Relaxed structures from a DFT study of anatase TiO2 with 2 Sc for Ti and 1 Mo for Ti in 16 formula units; lowest arrangement found, stress-free

They can include metastable forms, forms that only their symmetry keeps from distorting, and reference structures, such as a clean host or a free molecule. Many lattices were held, and may come from another functional. Learned potentials proposed many of the starting structures, and made any amorphous part.

A crystal, started in the anatase structure (1 Mo, 32 O, 2 Sc and 13 Ti atoms), loosely relaxed in PBEsol with the lattice free:
48
Lattice="7.5831 -0.0002 -0.0003 -0.0001 7.6122 -0.0137 -0.0004 -0.0168 9.6565" pbc="T T T"
Ti 3.777 0.04 0.008
O 3.777 1.912 0.304
O 3.777 5.728 0.343
O 7.568 5.804 0.533
O 7.569 1.856 0.568
O 3.777 3.884 1.908
O 3.778 7.567 1.922
O 7.569 0.058 2.131
O 7.57 3.791 2.158
Ti 3.778 5.715 2.35
Sc 3.778 1.927 2.393
Mo 7.569 2.006 2.494
Ti 7.569 5.863 2.487
O 1.878 5.716 2.835
O 5.677 5.715 2.835
O 1.793 1.907 2.914
O 5.763 1.907 2.914
O 3.778 5.707 4.393
O 7.569 5.727 4.435
O 3.778 1.879 4.526
O 7.569 1.874 4.469
Ti 1.903 5.676 4.821
Ti 5.653 5.676 4.821
Ti 1.937 1.874 4.968
Ti 5.62 1.873 4.968
O 1.877 3.798 5.221
O 5.678 3.798 5.221
O 1.876 7.592 5.255
O 5.679 7.591 5.255
O 1.889 5.707 6.813
O 5.665 5.707 6.813
O 1.873 1.88 6.857
O 5.681 1.88 6.858
Ti 1.879 3.823 7.236
Ti 5.662 3.823 7.236
Ti 1.896 7.567 7.243
Ti 5.657 7.566 7.243
O 3.776 3.806 7.542
O 7.568 3.816 7.54
O 3.777 7.583 7.626
O 7.568 7.569 7.677
O 1.869 0.007 9.239
O 5.685 0.006 9.239
O 1.937 3.807 9.154
O 5.616 3.807 9.154
Ti 3.776 3.814 9.605
Sc 7.568 3.833 9.606
Ti 7.568 7.562 9.621

A crystal, started in the anatase structure (1 Mo, 32 O, 2 Sc and 13 Ti atoms), loosely relaxed in PBEsol with the lattice free:
48
Lattice="7.5883 -0.0001 0.0013 -0.0001 7.5959 0.0165 0.0015 0.0203 9.676" pbc="T T T"
Ti 3.842 0.001 0.034
Sc 0.048 3.792 0.012
O 3.842 1.877 0.342
O 3.841 5.685 0.393
O 0.047 1.778 0.599
O 0.047 5.769 0.6
O 3.843 3.842 1.954
O 3.842 7.517 1.975
O 0.048 3.722 2.162
O 0.048 7.589 2.272
Sc 3.842 1.886 2.435
Ti 3.842 5.664 2.408
Mo 0.048 1.777 2.543
Ti 0.048 5.551 2.543
O 1.943 5.669 2.894
O 5.74 5.669 2.895
O 1.857 1.892 2.959
O 5.826 1.892 2.96
O 3.841 5.711 4.45
O 0.047 1.887 4.519
O 0.047 5.675 4.492
O 3.841 1.873 4.569
Ti 1.964 5.698 4.877
Ti 5.716 5.699 4.877
Ti 1.998 1.916 5.008
Ti 5.683 1.916 5.008
O 1.955 3.798 5.279
O 5.73 3.798 5.279
O 1.926 7.582 5.321
O 5.756 7.582 5.321
O 1.935 1.88 6.902
O 5.751 1.88 6.903
O 1.958 5.697 6.874
O 5.728 5.697 6.874
Ti 1.957 3.816 7.304
Ti 5.751 3.816 7.304
Ti 1.974 7.553 7.302
Ti 5.713 7.553 7.302
O 0.049 3.805 7.6
O 3.844 3.794 7.611
O 0.049 7.538 7.744
O 3.843 7.571 7.687
O 2 3.808 9.217
O 5.687 3.809 9.217
O 1.939 7.605 9.288
O 5.747 7.605 9.289
Ti 0.049 7.543 9.646
Ti 3.844 3.805 9.663

A crystal, started in the anatase structure (MoSc2Ti13O32), loosely relaxed in PBEsol with the lattice free:
{"group": "C2", "cell": {"a": 10.76, "b": 10.765, "c": 9.621, "beta": 90.36}, "sites": [["Mo", "2a", 0, 0.265, 0], ["O", "4c", 0.0002, 0.2442, 0.1969], ["O", "4c", 0.001, 0.7502, 0.7935], ["O", "4c", 0.0014, 0.9997, 0.7074], ["O", "4c", 0.0025, 0.5038, 0.2967], ["O", "4c", 0.1228, 0.1303, 0.0309], ["O", "4c", 0.1232, 0.8735, 0.5449], ["O", "4c", 0.1236, 0.3769, 0.9728], ["O", "4c", 0.1248, 0.6246, 0.4644], ["O", "4c", 0.1248, 0.8766, 0.9566], ["O", "4c", 0.1253, 0.6268, 0.0445], ["O", "4c", 0.1257, 0.1216, 0.4536], ["O", "4c", 0.1267, 0.3735, 0.5306], ["O", "4c", 0.2423, 0.0041, 0.1949], ["O", "4c", 0.244, 0.7456, 0.3015], ["O", "4c", 0.2479, 0.2497, 0.2882], ["O", "4c", 0.249, 0.0014, 0.7898], ["Sc", "4c", 0.1305, 0.3769, 0.7432], ["Ti", "2a", 0, 0.7517, 0], ["Ti", "2b", 0, 0.5006, 0.5], ["Ti", "2b", 0, 0.9966, 0.5], ["Ti", "4c", 0.1223, 0.6244, 0.2556], ["Ti", "4c", 0.1261, 0.8724, 0.7506], ["Ti", "4c", 0.1266, 0.1199, 0.2536], ["Ti", "4c", 0.2419, 0.0124, 0.991], ["Ti", "4c", 0.2498, 0.7503, 0.502]]}

A crystal, started in the anatase structure (1 Mo, 32 O, 2 Sc and 13 Ti atoms), loosely relaxed in PBEsol with the lattice free:
48
Lattice="7.5939 -0.0015 0.0154 -0.0015 7.6167 -0.0182 0.0191 -0.0225 9.637" pbc="T T T"
Ti 3.79 7.589 -0.005
O 3.815 1.891 0.384
O 3.768 5.706 0.412
O 7.591 1.841 0.511
O 0.026 5.785 0.514
O 3.82 3.802 1.971
O 3.819 7.607 1.974
O 0.008 0.036 2.102
O 0.016 3.795 2.133
Ti 3.93 1.916 2.321
Mo 0.113 2.002 2.392
Ti 3.821 5.705 2.398
Ti 7.593 5.851 2.489
O 1.907 1.909 2.621
O 5.757 1.91 2.711
O 1.913 5.707 2.821
O 5.708 5.706 2.831
O 0.107 1.829 4.306
O 3.723 1.853 4.271
O 0.015 5.708 4.416
O 3.806 5.678 4.388
Ti 1.929 5.656 4.799
Ti 1.976 1.849 4.898
Sc 5.679 1.851 4.861
Ti 5.699 5.661 4.871
O 1.904 3.765 5.187
O 1.914 7.57 5.223
O 5.701 3.827 5.264
O 5.693 7.512 5.302
O 1.962 1.852 6.783
O 1.937 5.682 6.792
O 5.714 1.848 6.932
O 5.716 5.677 6.867
Ti 1.911 3.791 7.209
Ti 5.699 3.781 7.215
Ti 1.941 7.545 7.219
Ti 5.707 7.594 7.224
O 0.036 3.775 7.511
O 3.81 3.778 7.566
O 3.809 7.553 7.649
O 0.034 7.555 7.654
O 1.978 3.762 9.138
O 1.919 -0.008 9.229
O 5.645 3.808 9.173
O 5.718 7.571 9.253
Ti 3.819 3.787 9.583
Sc 7.605 3.825 9.574
Ti 7.595 7.526 9.597

A crystal, started in the anatase structure (MoSc2Ti13O32), loosely relaxed in PBEsol with the lattice free:
{"group": "C2", "cell": {"a": 10.749, "b": 10.75, "c": 9.654, "beta": 90.34}, "sites": [["Mo", "2a", 0, 0.7615, 0], ["O", "4c", 0.0016, 0.9957, 0.2937], ["O", "4c", 0.0019, 0.49, 0.7024], ["O", "4c", 0.0019, 0.2445, 0.7938], ["O", "4c", 0.007, 0.7527, 0.8014], ["O", "4c", 0.1219, 0.6257, 0.0313], ["O", "4c", 0.1229, 0.1235, 0.4561], ["O", "4c", 0.124, 0.3732, 0.9552], ["O", "4c", 0.1248, 0.8725, 0.9778], ["O", "4c", 0.1253, 0.3719, 0.537], ["O", "4c", 0.1255, 0.1235, 0.0446], ["O", "4c", 0.1259, 0.6236, 0.4688], ["O", "4c", 0.1271, 0.8761, 0.5458], ["O", "4c", 0.2428, 0.9927, 0.8069], ["O", "4c", 0.247, 0.2513, 0.6995], ["O", "4c", 0.2487, 0.248, 0.2899], ["O", "4c", 0.2492, 0.4981, 0.79], ["Sc", "4c", 0.1263, 0.6194, 0.2539], ["Ti", "2a", 0, 0.2488, 0], ["Ti", "2b", 0, 0.0024, 0.5], ["Ti", "2b", 0, 0.4957, 0.5], ["Ti", "4c", 0.1231, 0.1224, 0.2489], ["Ti", "4c", 0.1241, 0.3715, 0.7445], ["Ti", "4c", 0.1308, 0.8747, 0.7411], ["Ti", "4c", 0.2406, 0.5049, 0.9913], ["Ti", "4c", 0.2497, 0.2452, 0.5004]]}

A crystal, started in the anatase structure (MoSc2Ti13O32), relaxed in PBEsol with the lattice free:
{"group": "P-4m2", "cell": {"a": 7.584, "c": 9.693}, "sites": [["Mo", "1a", 0, 0, 0], ["O", "2e", 0, 0, 0.2077], ["O", "2f", 0.5, 0.5, 0.214], ["O", "2g", 0, 0.5, 0.2167], ["O", "2g", 0, 0.5, 0.7819], ["O", "4j", 0, 0.2364, 0.0501], ["O", "4j", 0, 0.2496, 0.4596], ["O", "4k", 0.2506, 0.5, 0.5393], ["O", "4k", 0.258, 0.5, 0.9488], ["O", "8l", 0.2491, 0.2498, 0.7038], ["Sc", "2g", 0, 0.5, 0.9979], ["Ti", "1b", 0.5, 0.5, 0], ["Ti", "4i", 0.254, 0.254, 0.5], ["Ti", "4j", 0, 0.2555, 0.2629], ["Ti", "4k", 0.2502, 0.5, 0.75]]}

A crystal, started in the anatase structure (MoSc2Ti13O32), relaxed in r2SCAN+rVV10 with the lattice free:
{"group": "P-4m2", "cell": {"a": 7.593, "c": 9.673}, "sites": [["Mo", "1a", 0, 0, 0], ["O", "2e", 0, 0, 0.2086], ["O", "2f", 0.5, 0.5, 0.2144], ["O", "2g", 0, 0.5, 0.2175], ["O", "2g", 0, 0.5, 0.7814], ["O", "4j", 0, 0.2361, 0.0496], ["O", "4j", 0, 0.2496, 0.4599], ["O", "4k", 0.2506, 0.5, 0.5389], ["O", "4k", 0.258, 0.5, 0.9493], ["O", "8l", 0.2492, 0.2498, 0.7042], ["Sc", "2g", 0, 0.5, 0.9982], ["Ti", "1b", 0.5, 0.5, 0], ["Ti", "4i", 0.2541, 0.2541, 0.5], ["Ti", "4j", 0, 0.2553, 0.263], ["Ti", "4k", 0.2501, 0.5, 0.7501]]}

A crystal, started in the anatase structure (MoSc2Ti13O32), relaxed in LDA with the lattice free:
{"group": "P-4m2", "cell": {"a": 7.527, "c": 9.599}, "sites": [["Mo", "1a", 0, 0, 0], ["O", "2e", 0, 0, 0.2082], ["O", "2f", 0.5, 0.5, 0.2141], ["O", "2g", 0, 0.5, 0.2172], ["O", "2g", 0, 0.5, 0.7816], ["O", "4j", 0, 0.2371, 0.0501], ["O", "4j", 0, 0.2496, 0.4604], ["O", "4k", 0.2507, 0.5, 0.5392], ["O", "4k", 0.2578, 0.5, 0.9493], ["O", "8l", 0.2488, 0.2497, 0.7043], ["Sc", "2g", 0, 0.5, 0.998], ["Ti", "1b", 0.5, 0.5, 0], ["Ti", "4i", 0.2537, 0.2537, 0.5], ["Ti", "4j", 0, 0.2555, 0.2627], ["Ti", "4k", 0.2501, 0.5, 0.7498]]}
